Relaxed surfaces of K5Nb12O32 (P2/m)

Miller indices refer to the conventional cell with roughly a = 9.2 Å, b = 3.8 Å, c = 21.2 Å, beta = 97.2°. A slab's termination, or an adsorbate's site, needn't be the most stable one. Unless it was free, the lattice is the bulk crystal's, which may come from another functional.

A (21-1) slab (20 K, 48 Nb and 128 O atoms), relaxed in r2SCAN with the first 76 atoms held:
196
Lattice="11.9135 0 0 -4.2159 21.2371 0 0 0 28.6805" pbc="T T F"
Nb 7 18.426 12.048
O 1.128 20.005 12.011
O 0.797 14.109 12.138
O 9.235 6.487 12.244
K -1.548 20.265 12.245
O 9.211 3.581 12.423
O 6.65 7.435 12.507
Nb 4.42 16.204 12.532
O -1.49 15.396 12.626
O 7.768 19.938 12.585
O 6.615 4.507 12.677
O -1.517 12.655 12.791
Nb 1.942 18.632 12.783
K 9.483 0.199 12.88
Nb 0.894 3.004 12.977
O 4.353 8.981 12.969
O 4.326 6.24 13.133
O 8.136 17.129 13.082
O 6.982 1.697 13.175
Nb 10.33 5.431 13.228
O 8.1 14.2 13.252
O 5.539 18.054 13.337
K 4.385 1.37 13.514
O 5.515 15.149 13.515
O 2.04 7.527 13.622
O 1.709 1.63 13.748
Nb 7.75 3.209 13.711
O 2.033 4.524 13.82
Nb -0.192 13.65 13.825
O 3.261 19.594 13.815
O 5.796 12.349 13.94
O 3.228 16.896 13.971
O -0.497 6.612 14.052
Nb 5.681 8.085 14.135
O -0.263 9.468 14.051
Nb -2.672 16.042 14.077
O -0.529 3.643 14.227
K 9.086 10.545 14.322
K 3.234 11.29 14.358
Nb 6.638 13.75 14.545
O 0.935 18.192 14.453
Nb 3.078 5.793 14.604
O 0.669 12.367 14.629
O 0.902 15.222 14.629
O 9.092 4.939 14.709
O 6.523 9.486 14.74
O 9.058 2.241 14.866
Nb 0.598 8.185 14.855
O -1.627 17.311 14.86
O -1.303 20.204 14.932
Nb 4.569 18.625 14.969
O -1.634 14.308 15.059
O 6.804 6.686 15.165
K -3.979 20.464 15.166
O 6.78 3.781 15.343
O 4.219 7.634 15.428
O 7.993 15.595 15.547
Nb 1.99 16.403 15.453
O 5.337 20.137 15.505
O 4.184 4.706 15.598
O 7.966 12.854 15.711
Nb -0.489 18.831 15.704
K 7.052 0.398 15.801
Nb 10.377 3.203 15.898
O 1.923 9.18 15.89
O 5.705 17.328 16.003
O 4.552 1.897 16.096
Nb 7.899 5.631 16.148
O 1.895 6.439 16.054
O 5.67 14.4 16.173
O 3.109 18.253 16.258
K 1.954 1.57 16.435
O 3.085 15.348 16.436
O -0.391 7.726 16.542
Nb 5.32 3.409 16.632
O 11.192 1.83 16.669
K -0.29 4.555 7.03
O 9.427 5.776 7.211
O -0.349 13.566 7.265
O 6.796 6.712 7.939
O -2.424 18.858 8.032
O 4.544 8.647 8.183
O 7.861 16.303 8.199
K 1.955 8.498 8.53
Nb 8.489 5.989 8.671
O 5.218 17.188 8.774
O 2.229 4.361 8.883
Nb -0.007 13.664 8.949
O 0.208 6.396 9.008
Nb -2.813 17.481 9.007
Nb 5.718 7.767 9.142
O 5.583 14.296 9.144
O 3.447 19.592 9.056
O -0.307 3.584 9.516
Nb 6.485 15.715 9.507
O 3.932 1.746 9.562
O 8.939 4.396 9.647
O 9.202 7.454 9.647
O 1.32 12.459 9.645
O 0.973 15.157 9.699
K 11.57 0.032 9.789
Nb 4.403 18.415 9.926
K 6.556 0.578 9.959
Nb 3.357 3.355 10.017
O -1.269 16.821 10.001
Nb 0.837 5.211 10.131
O 6.842 8.922 10.105
O 9.419 1.601 10.178
O -1.411 13.865 10.22
O 6.933 6.184 10.368
O 8.103 18.179 10.428
Nb 10.112 3.162 10.648
O 4.807 4.367 10.639
O 4.513 7.241 10.635
O 7.938 15.001 10.613
O 5.704 19.449 10.835
Nb 2.286 13.507 11.041
O 2.069 6.265 11.114
O 2.114 9.12 11.107
O 8.099 12.176 11.137
Nb -0.191 15.839 11.182
O 5.759 16.687 11.187
Nb 8.217 7.941 11.273
O 2.149 3.233 11.424
K 5.713 11.104 11.465
O 3.408 15.027 11.498
O 3.325 17.885 11.499
K -0.384 10.408 11.61
Nb 8.948 13.613 11.578
Nb 5.692 5.72 11.697
O -0.354 4.86 11.774
O -0.381 2.152 11.875
Nb 3.025 7.87 11.938
O 3.079 12.23 11.899
O 9.037 9.313 11.973
O 0.788 17.124 11.953
O -0.382 4.711 16.728
O 3.283 12.522 16.707
Nb -2.619 13.964 16.743
O 9.24 9.604 16.782
O 0.787 19.683 16.805
O 0.76 16.975 16.906
Nb 6.627 16.115 16.983
Nb 3.371 8.222 17.103
K 0.79 11.427 17.07
O 8.994 3.95 17.181
O 8.912 6.808 17.183
K 6.607 10.731 17.216
O -1.743 18.602 17.256
Nb 4.103 13.894 17.408
O 6.56 5.148 17.493
Nb 0.597 5.996 17.499
O 4.221 9.658 17.543
Nb 10.033 8.328 17.64
O -1.708 12.715 17.574
O -1.663 15.569 17.567
O 6.616 2.386 17.846
O 7.806 14.594 18.046
O 7.513 17.468 18.041
Nb 2.208 18.673 18.032
O 4.382 6.834 18.067
O 4.216 3.656 18.253
O 5.387 15.651 18.312
O 1.817 7.97 18.461
Nb -0.431 16.624 18.55
O 2.901 20.234 18.503
O 5.478 12.913 18.576
K 9.98 0.02 18.722
O 1.675 5.014 18.68
Nb -2.951 18.479 18.664
Nb 7.916 3.42 18.755
K 4.965 0.565 18.892
O -0.567 6.677 18.982
O -0.915 9.376 19.035
O 3.118 14.381 19.034
O 3.38 17.439 19.033
O -3.526 20.089 19.119
Nb 5.835 6.12 19.174
O 0.713 18.251 19.164
O 6.736 7.539 19.537
Nb 6.602 14.068 19.538
O 8.872 2.243 19.625
Nb 3.219 4.354 19.673
Nb 0.413 8.171 19.731
O 0.198 15.438 19.673
O -1.823 17.474 19.797
O 7.101 4.647 19.906
Nb 3.83 15.846 20.009
K -1.549 13.337 20.15
O 4.459 5.532 20.482
O 7.776 13.188 20.498
O 2.83 2.976 20.649
O 5.524 15.122 20.742
O 0.755 8.269 21.416
O 2.892 16.059 21.469
K 0.696 17.28 21.65
